Relaxed structures from a DFT study of an adlayer of acac on Ru/Si-terminated CsCl-type RuSi(110)

They can include metastable forms and reference structures, such as a clean host or a free molecule. Learned potentials proposed many of the starting structures, and made any amorphous part.

A slab (C5H7O2Ru56Si56), relaxed in rev-vdW-DF2 with the first 56 atoms held:
126
Lattice="14.3579 0 0 -4.786 11.8446 0 0 0 27.5" pbc="T T F"
Si 3.59 0 6
Si 10.768 0 6
Ru 1.196 0.846 6
Ru 8.375 0.846 6
Si 5.982 1.692 6
Si 13.161 1.692 6
Ru 3.59 2.538 6
Ru 10.768 2.538 6
Si 1.196 3.384 6
Si 8.375 3.384 6
Ru -1.196 4.23 6
Ru 5.982 4.23 6
Si 3.59 5.076 6
Si 10.768 5.076 6
Ru 1.196 5.922 6
Ru 8.375 5.922 6
Si -1.196 6.768 6
Si 5.982 6.768 6
Ru 3.59 7.614 6
Ru 10.768 7.614 6
Si 1.197 8.46 6
Si 8.375 8.46 6
Ru -1.196 9.306 6
Ru 5.982 9.306 6
Si -3.59 10.152 6
Si 3.59 10.152 6
Ru 1.197 10.999 6
Ru 8.375 10.999 6
Si 0 0 8.072
Si 7.179 0 8.072
Ru 4.786 0.846 8.072
Ru 11.965 0.846 8.072
Si 2.393 1.692 8.072
Si 9.572 1.692 8.072
Ru 0 2.538 8.072
Ru 7.179 2.538 8.072
Si 4.786 3.384 8.072
Si 11.965 3.384 8.072
Ru 2.393 4.23 8.072
Ru 9.572 4.23 8.072
Si 0 5.076 8.072
Si 7.179 5.076 8.072
Ru -2.393 5.922 8.072
Ru 4.786 5.922 8.072
Si 2.393 6.768 8.072
Si 9.572 6.768 8.072
Ru 0 7.614 8.072
Ru 7.179 7.614 8.072
Si -2.393 8.46 8.072
Si 4.786 8.46 8.072
Ru 2.393 9.306 8.072
Ru 9.572 9.306 8.072
Si 0 10.152 8.072
Si 7.179 10.152 8.072
Ru -2.393 10.999 8.072
Ru 4.786 10.999 8.072
Ru 1.212 0.858 10.089
Ru 8.372 0.86 10.071
Ru 3.599 2.546 10.084
Ru 10.779 2.527 10.063
Ru -1.191 4.222 10.078
Ru 5.984 4.243 10.089
Ru 1.187 5.924 10.093
Ru 8.36 5.955 10.113
Ru 3.574 7.603 10.081
Ru 10.771 7.659 10.08
Ru -1.183 9.313 10.084
Ru 5.97 9.28 10.06
Ru 1.205 10.996 10.088
Ru 8.423 10.983 10.068
Si 3.601 0.005 10.179
Si 5.987 1.693 10.186
Si 13.163 1.683 10.174
Si 1.196 3.386 10.187
Si 8.369 3.387 10.167
Si 3.587 5.082 10.186
Si 10.763 5.081 10.181
Si -1.206 6.772 10.175
Si 5.969 6.772 10.179
Si 1.193 8.456 10.193
Si 3.589 10.14 10.165
Si -3.567 10.158 10.196
Si 5.99 11.822 10.185
Si 8.379 8.483 10.281
Ru 11.971 0.817 12.1
Ru 4.793 0.85 12.121
Ru -0.007 2.53 12.123
Ru 7.171 2.552 12.121
Ru 2.4 4.23 12.12
Ru 9.582 4.16 12.093
Ru -2.385 5.91 12.109
Ru 4.788 5.945 12.125
Ru -0.022 7.613 12.129
Ru 2.408 9.296 12.123
Ru -2.356 11.018 12.118
Ru 4.733 11.003 12.105
Ru 7.219 7.692 12.25
Ru 9.583 9.308 12.24
Si 9.564 11.824 12.209
Si 7.157 0.008 12.301
Si 2.396 1.699 12.291
Si 9.569 1.664 12.269
Si 4.79 3.384 12.282
Si 11.958 3.355 12.27
Si 0.005 5.067 12.286
Si 7.173 5.079 12.251
Si 2.374 6.774 12.272
Si -2.441 8.436 12.268
Si 4.845 8.493 12.325
Si 0.027 10.151 12.279
Si 9.63 6.625 12.571
Si 6.97 10.163 12.715
O 9.11 6.564 14.194
C 8.184 7.656 14.271
C 9.059 8.876 14.442
O 7.296 10.471 14.423
C 8.553 10.146 14.741
H 10.024 8.653 14.913
H 13.968 0.32 15.11
H 6.654 6.473 15.245
C 7.201 7.41 15.405
H 6.479 8.232 15.49
C 9.282 11.16 15.553
H -4.017 10.902 15.675
H 7.766 7.33 16.353
H 8.805 11.204 16.547

A slab (C5H7O2Ru56Si56), relaxed in rev-vdW-DF2 with the first 56 atoms held:
126
Lattice="14.3579 0 0 -4.786 11.8446 0 0 0 27.5" pbc="T T F"
Si 3.59 0 6
Si 10.768 0 6
Ru 1.196 0.846 6
Ru 8.375 0.846 6
Si 5.982 1.692 6
Si 13.161 1.692 6
Ru 3.59 2.538 6
Ru 10.768 2.538 6
Si 1.196 3.384 6
Si 8.375 3.384 6
Ru -1.196 4.23 6
Ru 5.982 4.23 6
Si 3.59 5.076 6
Si 10.768 5.076 6
Ru 1.196 5.922 6
Ru 8.375 5.922 6
Si -1.196 6.768 6
Si 5.982 6.768 6
Ru 3.59 7.614 6
Ru 10.768 7.614 6
Si 1.197 8.46 6
Si 8.375 8.46 6
Ru -1.196 9.306 6
Ru 5.982 9.306 6
Si -3.59 10.152 6
Si 3.59 10.152 6
Ru 1.197 10.999 6
Ru 8.375 10.999 6
Si 0 0 8.072
Si 7.179 0 8.072
Ru 4.786 0.846 8.072
Ru 11.965 0.846 8.072
Si 2.393 1.692 8.072
Si 9.572 1.692 8.072
Ru 0 2.538 8.072
Ru 7.179 2.538 8.072
Si 4.786 3.384 8.072
Si 11.965 3.384 8.072
Ru 2.393 4.23 8.072
Ru 9.572 4.23 8.072
Si 0 5.076 8.072
Si 7.179 5.076 8.072
Ru -2.393 5.922 8.072
Ru 4.786 5.922 8.072
Si 2.393 6.768 8.072
Si 9.572 6.768 8.072
Ru 0 7.614 8.072
Ru 7.179 7.614 8.072
Si -2.393 8.46 8.072
Si 4.786 8.46 8.072
Ru 2.393 9.306 8.072
Ru 9.572 9.306 8.072
Si 0 10.152 8.072
Si 7.179 10.152 8.072
Ru -2.393 10.999 8.072
Ru 4.786 10.999 8.072
Ru 8.359 0.843 10.082
Ru 1.195 0.859 10.07
Ru 3.605 2.545 10.081
Ru 10.759 2.531 10.082
Ru -1.205 4.217 10.084
Ru 5.989 4.237 10.083
Ru 1.147 5.949 10.095
Ru 8.381 5.937 10.086
Ru 3.603 7.643 10.057
Ru 10.783 7.624 10.088
Ru -1.166 9.269 10.125
Ru 5.993 9.318 10.09
Ru 1.221 10.955 10.114
Ru 8.384 10.995 10.088
Si 3.581 0.018 10.181
Si 10.767 0.001 10.176
Si 5.983 1.692 10.186
Si 13.159 1.69 10.184
Si 1.198 3.379 10.175
Si 8.37 3.386 10.188
Si 3.581 5.106 10.197
Si 10.762 5.072 10.171
Si -1.206 6.767 10.209
Si 5.978 6.77 10.178
Si 8.377 8.461 10.187
Si 3.599 10.141 10.205
Si -3.596 10.155 10.183
Si 1.222 8.42 10.266
Ru 4.796 0.832 12.12
Ru 11.963 0.841 12.117
Ru -0.003 2.533 12.122
Ru 7.17 2.551 12.127
Ru 2.384 4.236 12.106
Ru 9.572 4.235 12.117
Ru 4.789 5.922 12.132
Ru 11.942 5.89 12.118
Ru 7.17 7.619 12.124
Ru 9.575 9.296 12.129
Ru -2.43 11.027 12.109
Ru 4.795 11.031 12.12
Si 7.195 0.026 12.231
Si 0.003 5.072 12.176
Ru 2.441 9.216 12.212
Si -0.064 10.187 12.173
Si 2.405 1.707 12.302
Si 9.581 1.714 12.296
Si 4.771 3.376 12.28
Si 11.949 3.359 12.307
Si 7.176 5.086 12.288
Si 9.55 6.76 12.301
Ru 0 7.649 12.334
Si 4.794 8.436 12.253
Si -2.412 8.455 12.256
Si 7.186 10.155 12.299
Si 9.544 11.842 12.292
Si 2.471 6.709 12.765
O 2.126 9.596 14.333
O 2.009 6.668 14.438
C 0.646 6.89 14.47
C 0.142 8.242 14.499
H 0.166 4.819 14.894
C 1.073 9.292 14.932
H -0.849 8.327 14.955
C -0.097 5.829 15.24
H -1.185 5.963 15.181
H -0.171 10.601 16.043
C 0.746 10.009 16.207
H 0.222 5.905 16.295
H 1.565 10.68 16.488
H 0.53 9.299 17.019

A slab (C5H7O2Ru56Si56), relaxed in rev-vdW-DF2 with the first 56 atoms held:
126
Lattice="14.3579 0 0 -4.786 11.8446 0 0 0 27.5" pbc="T T F"
Si 3.59 0 6
Si 10.768 0 6
Ru 1.196 0.846 6
Ru 8.375 0.846 6
Si 5.982 1.692 6
Si 13.161 1.692 6
Ru 3.59 2.538 6
Ru 10.768 2.538 6
Si 1.196 3.384 6
Si 8.375 3.384 6
Ru -1.196 4.23 6
Ru 5.982 4.23 6
Si 3.59 5.076 6
Si 10.768 5.076 6
Ru 1.196 5.922 6
Ru 8.375 5.922 6
Si -1.196 6.768 6
Si 5.982 6.768 6
Ru 3.59 7.614 6
Ru 10.768 7.614 6
Si 1.197 8.46 6
Si 8.375 8.46 6
Ru -1.196 9.306 6
Ru 5.982 9.306 6
Si -3.59 10.152 6
Si 3.59 10.152 6
Ru 1.197 10.999 6
Ru 8.375 10.999 6
Si 0 0 8.072
Si 7.179 0 8.072
Ru 4.786 0.846 8.072
Ru 11.965 0.846 8.072
Si 2.393 1.692 8.072
Si 9.572 1.692 8.072
Ru 0 2.538 8.072
Ru 7.179 2.538 8.072
Si 4.786 3.384 8.072
Si 11.965 3.384 8.072
Ru 2.393 4.23 8.072
Ru 9.572 4.23 8.072
Si 0 5.076 8.072
Si 7.179 5.076 8.072
Ru -2.393 5.922 8.072
Ru 4.786 5.922 8.072
Si 2.393 6.768 8.072
Si 9.572 6.768 8.072
Ru 0 7.614 8.072
Ru 7.179 7.614 8.072
Si -2.393 8.46 8.072
Si 4.786 8.46 8.072
Ru 2.393 9.306 8.072
Ru 9.572 9.306 8.072
Si 0 10.152 8.072
Si 7.179 10.152 8.072
Ru -2.393 10.999 8.072
Ru 4.786 10.999 8.072
Ru 8.367 0.833 10.084
Ru 1.203 0.853 10.083
Ru 3.595 2.553 10.086
Ru 10.718 2.565 10.096
Ru 5.997 4.239 10.088
Ru -1.183 4.259 10.057
Ru 1.207 5.934 10.09
Ru 8.406 5.885 10.125
Ru 3.599 7.611 10.088
Ru 10.793 7.57 10.114
Ru -1.213 9.304 10.082
Ru 5.982 9.32 10.07
Ru 1.187 10.991 10.082
Ru 8.391 11.005 10.082
Si 3.584 0.002 10.188
Si 5.976 1.688 10.171
Si 13.153 1.721 10.196
Si 1.192 3.386 10.178
Si 8.366 3.383 10.209
Si 3.591 5.077 10.187
Si -1.187 6.756 10.205
Si 5.976 6.771 10.183
Si 1.195 8.461 10.176
Si 8.367 8.478 10.181
Si -3.589 10.153 10.186
Si 3.587 10.15 10.184
Si 5.984 11.839 10.175
Si 10.794 5.036 10.266
Ru 4.786 0.851 12.117
Ru 11.956 0.852 12.105
Ru 0.003 2.537 12.132
Ru 7.156 2.505 12.118
Ru 2.385 4.235 12.124
Ru 4.789 5.911 12.129
Ru 0.008 7.647 12.12
Ru 7.142 7.643 12.109
Ru 2.391 9.301 12.117
Ru 9.582 9.292 12.12
Ru -2.402 11.012 12.127
Ru 4.784 10.993 12.122
Si 9.574 1.687 12.175
Ru -2.344 5.831 12.212
Si 9.508 6.803 12.175
Si -2.377 8.487 12.231
Si 2.391 1.702 12.288
Si 4.764 3.376 12.302
Ru 9.571 4.267 12.334
Si 0.008 5.051 12.253
Si 7.159 5.071 12.256
Si 2.4 6.771 12.3
Si 4.757 8.457 12.292
Si 0.009 10.174 12.296
Si 7.191 10.168 12.302
Si 2.377 11.819 12.307
Si 9.556 11.836 12.28
Si 12.043 3.324 12.765
O 11.7 6.21 14.332
O 11.581 3.281 14.437
C 10.218 3.504 14.468
C 9.715 4.857 14.499
H 9.735 1.433 14.894
C 10.65 5.903 14.935
H 8.725 4.943 14.957
C 9.474 2.443 15.239
H 8.385 2.579 15.179
H 9.404 7.184 16.08
C 10.334 6.606 16.221
H 9.792 2.52 16.294
H 11.147 7.288 16.492
H 10.146 5.885 17.03

A slab (C5H7O2Ru56Si56), relaxed in rev-vdW-DF2 with the first 56 atoms held:
126
Lattice="14.3579 0 0 -4.786 11.8446 0 0 0 27.5" pbc="T T F"
Si 3.59 0 6
Si 10.768 0 6
Ru 1.196 0.846 6
Ru 8.375 0.846 6
Si 5.982 1.692 6
Si 13.161 1.692 6
Ru 3.59 2.538 6
Ru 10.768 2.538 6
Si 1.196 3.384 6
Si 8.375 3.384 6
Ru -1.196 4.23 6
Ru 5.982 4.23 6
Si 3.59 5.076 6
Si 10.768 5.076 6
Ru 1.196 5.922 6
Ru 8.375 5.922 6
Si -1.196 6.768 6
Si 5.982 6.768 6
Ru 3.59 7.614 6
Ru 10.768 7.614 6
Si 1.197 8.46 6
Si 8.375 8.46 6
Ru -1.196 9.306 6
Ru 5.982 9.306 6
Si -3.59 10.152 6
Si 3.59 10.152 6
Ru 1.197 10.999 6
Ru 8.375 10.999 6
Si 0 0 8.072
Si 7.179 0 8.072
Ru 4.786 0.846 8.072
Ru 11.965 0.846 8.072
Si 2.393 1.692 8.072
Si 9.572 1.692 8.072
Ru 0 2.538 8.072
Ru 7.179 2.538 8.072
Si 4.786 3.384 8.072
Si 11.965 3.384 8.072
Ru 2.393 4.23 8.072
Ru 9.572 4.23 8.072
Si 0 5.076 8.072
Si 7.179 5.076 8.072
Ru -2.393 5.922 8.072
Ru 4.786 5.922 8.072
Si 2.393 6.768 8.072
Si 9.572 6.768 8.072
Ru 0 7.614 8.072
Ru 7.179 7.614 8.072
Si -2.393 8.46 8.072
Si 4.786 8.46 8.072
Ru 2.393 9.306 8.072
Ru 9.572 9.306 8.072
Si 0 10.152 8.072
Si 7.179 10.152 8.072
Ru -2.393 10.999 8.072
Ru 4.786 10.999 8.072
Ru 1.185 5.903 10.049
Ru 1.198 0.838 10.059
Ru 8.385 0.852 10.084
Ru 3.575 2.543 10.095
Ru 10.792 2.51 10.094
Ru 5.979 4.216 10.084
Ru 8.364 5.926 10.074
Ru 3.585 7.61 10.081
Ru 10.749 7.623 10.062
Ru -1.191 9.295 10.076
Ru 5.984 9.307 10.086
Ru 1.197 11.003 10.079
Ru 8.341 11.032 10.096
Si 3.6 0.001 10.168
Si 5.983 1.692 10.185
Si 13.182 1.698 10.248
Si 1.212 3.38 10.218
Si 8.368 3.379 10.165
Ru -1.205 4.213 10.244
Si 3.587 5.085 10.177
Si 10.768 5.109 10.215
Si -1.195 6.78 10.185
Si 5.985 6.765 10.181
Si 1.215 8.46 10.172
Si 8.371 8.463 10.17
Si -3.585 10.146 10.166
Si 3.592 10.154 10.175
Si 5.971 11.84 10.211
Ru 4.778 0.851 12.12
Ru 7.173 2.526 12.126
Ru 9.525 4.215 12.091
Ru 2.407 4.296 12.135
Ru 4.797 5.924 12.117
Ru -2.44 6.111 12.136
Ru 0.066 7.605 12.087
Ru 7.182 7.608 12.121
Ru 2.409 9.326 12.119
Ru 9.547 9.325 12.107
Ru -2.337 10.979 12.106
Ru 4.755 10.978 12.125
Ru 11.985 0.84 12.203
Ru 0.126 2.386 12.222
Si -4.694 11.781 12.157
Si 2.459 1.716 12.3
Si 9.551 1.674 12.257
Si 4.794 3.385 12.296
Si 11.841 3.352 12.291
Si 0.034 5.064 12.333
Si 7.15 5.068 12.307
Si 2.439 6.818 12.337
Si 9.552 6.774 12.251
Si 4.773 8.439 12.324
Si -2.39 8.532 12.259
Si 7.137 10.098 12.275
Si 0.041 10.155 12.308
Si 2.37 11.842 12.315
O -1.098 5.115 13.699
C 12.654 3.825 14.03
O 12.272 0.976 14.302
C -0.597 2.849 14.313
C 13.411 1.501 14.627
H 0.244 3.257 14.891
H 10.927 4.803 14.894
H 9.547 11.465 15.15
C 11.675 4.041 15.168
H 11.148 3.101 15.389
C -0.056 0.662 15.502
H 0.963 1.065 15.562
H 12.21 4.375 16.072
H 13.861 0.652 16.514

A slab (C5H7O2Ru56Si56), relaxed in rev-vdW-DF2 with the first 56 atoms held:
126
Lattice="14.3579 0 0 -4.786 11.8446 0 0 0 27.5" pbc="T T F"
Si 3.59 0 6
Si 10.768 0 6
Ru 1.196 0.846 6
Ru 8.375 0.846 6
Si 5.982 1.692 6
Si 13.161 1.692 6
Ru 3.59 2.538 6
Ru 10.768 2.538 6
Si 1.196 3.384 6
Si 8.375 3.384 6
Ru -1.196 4.23 6
Ru 5.982 4.23 6
Si 3.59 5.076 6
Si 10.768 5.076 6
Ru 1.196 5.922 6
Ru 8.375 5.922 6
Si -1.196 6.768 6
Si 5.982 6.768 6
Ru 3.59 7.614 6
Ru 10.768 7.614 6
Si 1.197 8.46 6
Si 8.375 8.46 6
Ru -1.196 9.306 6
Ru 5.982 9.306 6
Si -3.59 10.152 6
Si 3.59 10.152 6
Ru 1.197 10.999 6
Ru 8.375 10.999 6
Si 0 0 8.072
Si 7.179 0 8.072
Ru 4.786 0.846 8.072
Ru 11.965 0.846 8.072
Si 2.393 1.692 8.072
Si 9.572 1.692 8.072
Ru 0 2.538 8.072
Ru 7.179 2.538 8.072
Si 4.786 3.384 8.072
Si 11.965 3.384 8.072
Ru 2.393 4.23 8.072
Ru 9.572 4.23 8.072
Si 0 5.076 8.072
Si 7.179 5.076 8.072
Ru -2.393 5.922 8.072
Ru 4.786 5.922 8.072
Si 2.393 6.768 8.072
Si 9.572 6.768 8.072
Ru 0 7.614 8.072
Ru 7.179 7.614 8.072
Si -2.393 8.46 8.072
Si 4.786 8.46 8.072
Ru 2.393 9.306 8.072
Ru 9.572 9.306 8.072
Si 0 10.152 8.072
Si 7.179 10.152 8.072
Ru -2.393 10.999 8.072
Ru 4.786 10.999 8.072
Ru 8.359 0.843 10.082
Ru 1.195 0.859 10.07
Ru 3.604 2.545 10.082
Ru 10.759 2.531 10.082
Ru -1.205 4.217 10.084
Ru 5.989 4.237 10.083
Ru 1.146 5.949 10.095
Ru 8.381 5.937 10.086
Ru 3.603 7.643 10.057
Ru 10.783 7.624 10.088
Ru -1.166 9.27 10.125
Ru 5.993 9.319 10.09
Ru 1.221 10.954 10.114
Ru 8.384 10.995 10.088
Si 3.581 0.018 10.181
Si 10.767 0.001 10.176
Si 5.983 1.692 10.185
Si 13.159 1.69 10.184
Si 1.198 3.379 10.175
Si 8.37 3.386 10.188
Si 3.581 5.106 10.197
Si 10.762 5.072 10.171
Si -1.206 6.767 10.209
Si 5.978 6.77 10.178
Si 8.377 8.461 10.187
Si 3.598 10.14 10.205
Si -3.596 10.155 10.183
Si 1.223 8.42 10.266
Ru 4.796 0.832 12.12
Ru 11.963 0.841 12.117
Ru -0.002 2.533 12.122
Ru 7.17 2.552 12.127
Ru 2.384 4.237 12.106
Ru 9.572 4.235 12.117
Ru 4.789 5.921 12.132
Ru 11.942 5.889 12.118
Ru 7.171 7.62 12.124
Ru 9.575 9.295 12.129
Ru -2.431 11.028 12.109
Ru 4.794 11.031 12.12
Si 7.195 0.026 12.231
Si 0.003 5.072 12.176
Ru 2.442 9.214 12.212
Si -0.065 10.187 12.172
Si 2.406 1.708 12.302
Si 9.581 1.714 12.296
Si 4.77 3.376 12.28
Si 11.95 3.359 12.307
Si 7.177 5.087 12.288
Si 9.55 6.76 12.302
Ru -0.002 7.651 12.333
Si 4.794 8.435 12.253
Si -2.413 8.455 12.255
Si 7.186 10.155 12.3
Si 9.543 11.842 12.291
Si 2.472 6.71 12.766
O 2.122 9.599 14.333
O 2.011 6.671 14.439
C 0.648 6.891 14.472
C 0.141 8.241 14.5
H 0.171 4.819 14.895
C 1.066 9.298 14.929
H -0.851 8.323 14.956
C -0.093 5.828 15.242
H -1.181 5.961 15.183
H -0.191 10.619 16.01
C 0.727 10.031 16.192
H 0.226 5.904 16.297
H 1.541 10.709 16.47
H 0.505 9.332 17.012

A slab (C10H14O4Ru56Si56), relaxed in rev-vdW-DF2 with the first 56 atoms held:
140
Lattice="14.3579 0 0 -4.786 11.8446 0 0 0 27.5" pbc="T T F"
Si 3.59 0 6
Si 10.768 0 6
Ru 1.196 0.846 6
Ru 8.375 0.846 6
Si 5.982 1.692 6
Si 13.161 1.692 6
Ru 3.59 2.538 6
Ru 10.768 2.538 6
Si 1.196 3.384 6
Si 8.375 3.384 6
Ru -1.196 4.23 6
Ru 5.982 4.23 6
Si 3.59 5.076 6
Si 10.768 5.076 6
Ru 1.196 5.922 6
Ru 8.375 5.922 6
Si -1.196 6.768 6
Si 5.982 6.768 6
Ru 3.59 7.614 6
Ru 10.768 7.614 6
Si 1.197 8.46 6
Si 8.375 8.46 6
Ru -1.196 9.306 6
Ru 5.982 9.306 6
Si -3.59 10.152 6
Si 3.59 10.152 6
Ru 1.197 10.999 6
Ru 8.375 10.999 6
Si 0 0 8.072
Si 7.179 0 8.072
Ru 4.786 0.846 8.072
Ru 11.965 0.846 8.072
Si 2.393 1.692 8.072
Si 9.572 1.692 8.072
Ru 0 2.538 8.072
Ru 7.179 2.538 8.072
Si 4.786 3.384 8.072
Si 11.965 3.384 8.072
Ru 2.393 4.23 8.072
Ru 9.572 4.23 8.072
Si 0 5.076 8.072
Si 7.179 5.076 8.072
Ru -2.393 5.922 8.072
Ru 4.786 5.922 8.072
Si 2.393 6.768 8.072
Si 9.572 6.768 8.072
Ru 0 7.614 8.072
Ru 7.179 7.614 8.072
Si -2.393 8.46 8.072
Si 4.786 8.46 8.072
Ru 2.393 9.306 8.072
Ru 9.572 9.306 8.072
Si 0 10.152 8.072
Si 7.179 10.152 8.072
Ru -2.393 10.999 8.072
Ru 4.786 10.999 8.072
Ru 1.219 0.846 10.06
Ru 8.377 0.868 10.066
Ru 3.603 2.538 10.077
Ru 10.781 2.54 10.063
Ru 5.976 4.241 10.093
Ru -1.21 4.26 10.106
Ru 8.342 5.948 10.107
Ru 1.193 5.962 10.08
Ru 3.589 7.608 10.081
Ru 10.765 7.632 10.064
Ru -1.145 9.291 10.078
Ru 5.976 9.281 10.059
Ru 1.216 11.007 10.088
Ru 8.419 10.985 10.058
Si 5.985 1.694 10.186
Si 13.157 1.685 10.155
Si 1.189 3.391 10.18
Si 8.366 3.394 10.167
Si 3.576 5.084 10.177
Si 10.747 5.089 10.18
Si 5.96 6.765 10.184
Si 1.217 8.46 10.199
Si -3.569 10.131 10.196
Si 3.601 10.145 10.158
Si -1.188 11.841 10.166
Si 5.991 11.823 10.181
Si -1.199 6.788 10.264
Si 8.379 8.469 10.266
Ru 4.782 0.84 12.121
Ru 11.963 0.83 12.089
Ru 0.006 2.463 12.089
Ru 7.176 2.547 12.116
Ru 2.399 4.218 12.109
Ru 9.581 4.179 12.095
Ru 4.769 5.931 12.129
Ru 2.443 9.313 12.113
Ru -2.364 10.997 12.093
Ru 4.737 11.012 12.1
Si 11.954 3.357 12.239
Si 7.163 5.084 12.244
Ru -2.347 5.977 12.236
Ru 0.005 7.612 12.232
Ru 7.208 7.678 12.242
Ru 9.518 9.328 12.243
Si 0.021 10.136 12.194
Si 9.563 11.809 12.198
Si 7.157 0.01 12.301
Si 2.386 1.676 12.28
Si 9.577 1.67 12.263
Si 4.791 3.377 12.277
Si 2.342 6.75 12.259
Si 4.855 8.493 12.32
Si 0.05 4.929 12.56
Si 9.66 6.627 12.644
Si -2.597 8.455 12.633
Si 6.958 10.17 12.699
O -0.469 4.869 14.185
O 9.037 6.581 14.235
C -1.389 5.963 14.276
C 8.114 7.675 14.28
O -2.247 8.803 14.349
C -0.509 7.179 14.426
C 9 8.89 14.44
O 7.253 10.499 14.413
C -0.992 8.467 14.673
C 8.506 10.167 14.731
H 0.455 6.957 14.9
H 9.955 8.668 14.93
H -0.352 10.488 15.033
H 13.932 0.338 15.11
H 11.449 4.793 15.279
H 6.573 6.513 15.258
C 12.009 5.725 15.427
C 7.119 7.453 15.407
H 11.288 6.545 15.525
H 6.396 8.277 15.467
C -0.256 9.485 15.478
C 9.251 11.174 15.54
H 0.804 9.226 15.595
H -4.047 10.908 15.637
H -1.765 5.641 16.363
H 7.669 7.391 16.365
H -0.726 9.53 16.477
H 8.793 11.206 16.544

A slab (C10H14O4Ru56Si56), relaxed in rev-vdW-DF2 with the first 56 atoms held:
140
Lattice="14.3579 0 0 -4.786 11.8446 0 0 0 27.5" pbc="T T F"
Si 3.59 0 6
Si 10.768 0 6
Ru 1.196 0.846 6
Ru 8.375 0.846 6
Si 5.982 1.692 6
Si 13.161 1.692 6
Ru 3.59 2.538 6
Ru 10.768 2.538 6
Si 1.196 3.384 6
Si 8.375 3.384 6
Ru -1.196 4.23 6
Ru 5.982 4.23 6
Si 3.59 5.076 6
Si 10.768 5.076 6
Ru 1.196 5.922 6
Ru 8.375 5.922 6
Si -1.196 6.768 6
Si 5.982 6.768 6
Ru 3.59 7.614 6
Ru 10.768 7.614 6
Si 1.197 8.46 6
Si 8.375 8.46 6
Ru -1.196 9.306 6
Ru 5.982 9.306 6
Si -3.59 10.152 6
Si 3.59 10.152 6
Ru 1.197 10.999 6
Ru 8.375 10.999 6
Si 0 0 8.072
Si 7.179 0 8.072
Ru 4.786 0.846 8.072
Ru 11.965 0.846 8.072
Si 2.393 1.692 8.072
Si 9.572 1.692 8.072
Ru 0 2.538 8.072
Ru 7.179 2.538 8.072
Si 4.786 3.384 8.072
Si 11.965 3.384 8.072
Ru 2.393 4.23 8.072
Ru 9.572 4.23 8.072
Si 0 5.076 8.072
Si 7.179 5.076 8.072
Ru -2.393 5.922 8.072
Ru 4.786 5.922 8.072
Si 2.393 6.768 8.072
Si 9.572 6.768 8.072
Ru 0 7.614 8.072
Ru 7.179 7.614 8.072
Si -2.393 8.46 8.072
Si 4.786 8.46 8.072
Ru 2.393 9.306 8.072
Ru 9.572 9.306 8.072
Si 0 10.152 8.072
Si 7.179 10.152 8.072
Ru -2.393 10.999 8.072
Ru 4.786 10.999 8.072
Ru 1.201 0.841 10.082
Ru 8.421 0.81 10.09
Ru 3.59 2.538 10.074
Ru 10.768 2.538 10.085
Ru 5.978 4.235 10.082
Ru -1.241 4.266 10.09
Ru 1.227 5.949 10.05
Ru 8.393 5.921 10.075
Ru 10.793 7.578 10.13
Ru 3.576 7.67 10.118
Ru -1.183 9.251 10.118
Ru 5.958 9.343 10.13
Ru 1.166 10.972 10.05
Ru 8.358 11 10.075
Si 3.592 0.001 10.178
Si 5.986 1.663 10.197
Si 13.17 1.691 10.161
Si 1.193 3.413 10.197
Si 8.367 3.385 10.161
Si 3.587 5.075 10.178
Si 10.765 5.079 10.206
Si 5.993 6.748 10.182
Si 1.197 8.46 10.222
Si 8.376 8.46 10.183
Si -3.6 10.172 10.182
Si 5.986 11.842 10.206
Si -1.16 6.729 10.263
Si 3.554 10.191 10.263
Ru 4.768 0.873 12.134
Ru 11.983 0.87 12.114
Ru 7.19 2.523 12.1
Ru -0.011 2.554 12.1
Ru 2.411 4.203 12.134
Ru 9.554 4.206 12.114
Ru 4.772 5.936 12.12
Ru 7.213 7.577 12.118
Ru 9.538 9.344 12.118
Ru -2.378 10.984 12.119
Si 9.551 1.673 12.182
Si 11.986 3.404 12.182
Si 2.389 6.692 12.219
Ru 0.075 7.49 12.209
Si 4.848 8.421 12.167
Si -2.455 8.5 12.168
Ru 2.318 9.431 12.209
Si 0.005 10.228 12.219
Si 0.037 0.035 12.322
Si 2.375 1.672 12.288
Si 4.804 3.405 12.288
Si 7.142 5.042 12.322
Ru -2.387 5.967 12.337
Si 9.573 6.765 12.254
Si 7.178 10.156 12.254
Ru 4.78 10.954 12.337
Si 7.102 0.074 12.785
Si 0.077 5.002 12.785
O -0.265 7.94 14.306
O 2.659 8.981 14.306
O 7.562 0.069 14.461
O -0.383 5.006 14.461
C -1.747 5.234 14.47
C -2.248 6.589 14.492
C 4.642 10.332 14.492
C 4.14 11.687 14.47
H 9.416 1.906 14.906
H 12.121 3.169 14.906
H 11.118 6.68 14.948
C -1.319 7.647 14.908
C 3.714 9.273 14.907
H 5.633 10.241 14.947
H 10.767 0.756 15.172
C 9.679 0.894 15.245
C 11.858 4.182 15.245
H 10.77 4.32 15.172
H 4.953 7.913 15.96
H -2.573 8.976 15.987
C -1.651 8.396 16.165
C 4.05 8.517 16.159
H 9.37 0.811 16.303
H 12.166 4.265 16.303
H 3.224 7.85 16.431
H -0.837 9.084 16.421
H -1.856 7.707 16.998
H 4.29 9.2 16.987
